Computed properties of La4Y4Sn3GeO2 (Amm2)

This crystal was modelled from La2Y2Sn2O (I4/mmm; itself a constructed crystal) by replacing 25% of the Sn by Ge in an ordered pattern.

We optimised the atoms and lattice with plane-wave r2SCAN in VASP, keeping the symmetry. For comparison we relaxed it with PBEsol (VASP) and the machine-learned potential SevenNet-0.

Computing times, on virtual CPUs of a shared AMD EPYC server
Method | k-points | One run
r2SCAN (VASP) | 5×5×5 | 5.6 min on 16 CPUs
PBEsol (VASP) | 5×5×5 | 3.7 min on 16 CPUs
SevenNet-0 | n/a | under 1 s on 1 CPU
One run is the wall time to compute the 14-atom cell from scratch, at fixed geometry with those k-points, plus any analysis of its bands, orbitals and charges, which differs between methods.

The density of states is a broadened average over interpolated bands, and can be 20% or more from the value at the Fermi level itself.

The crystal is orthorhombic (Amm2). Its primitive cell in extended XYZ format, in Å:
14
Lattice="4.6589 4.6589 0 4.6582 -4.6582 0 -2.3294 -2.3294 -8.4996" pbc="T T T"
O 0 0 -0.064
O 4.659 0 -0.052
Y 4.64 2.332 -0.035
Y 4.677 -2.331 -0.035
Y 6.99 -0.018 -0.035
Y 2.327 0.019 -0.035
Ge 2.329 2.329 -2.143
Sn 2.329 -2.329 -2.259
Sn 4.659 0 -6.269
Sn 0 0 -6.244
La 2.329 2.329 -5.423
La 2.329 -2.329 -5.569
La 4.659 0 -2.922
La 0 0 -2.915

Property | r2SCAN | PBEsol | SevenNet-0
Formation energy (eV/atom) | −1.590 | −1.474 | −1.468
Volume per atom (Å³) | 26.35 | 25.36 | 26.78
Bulk modulus (GPa) | n/a | n/a | 64
Density of states within 0.4 eV of E_F (states/eV per atom) | 0.77 | 0.79 | n/a

It has no band gap in r2SCAN, and the states at the Fermi level are mainly La d and Y d.

At 0 K, SevenNet-0 finds no imaginary vibration in a supercell of 56 atoms. Its r2SCAN energy of mixing from La2Y2Sn2O and La2Y2Ge2O in the I4/mmm structure is +6 meV/atom.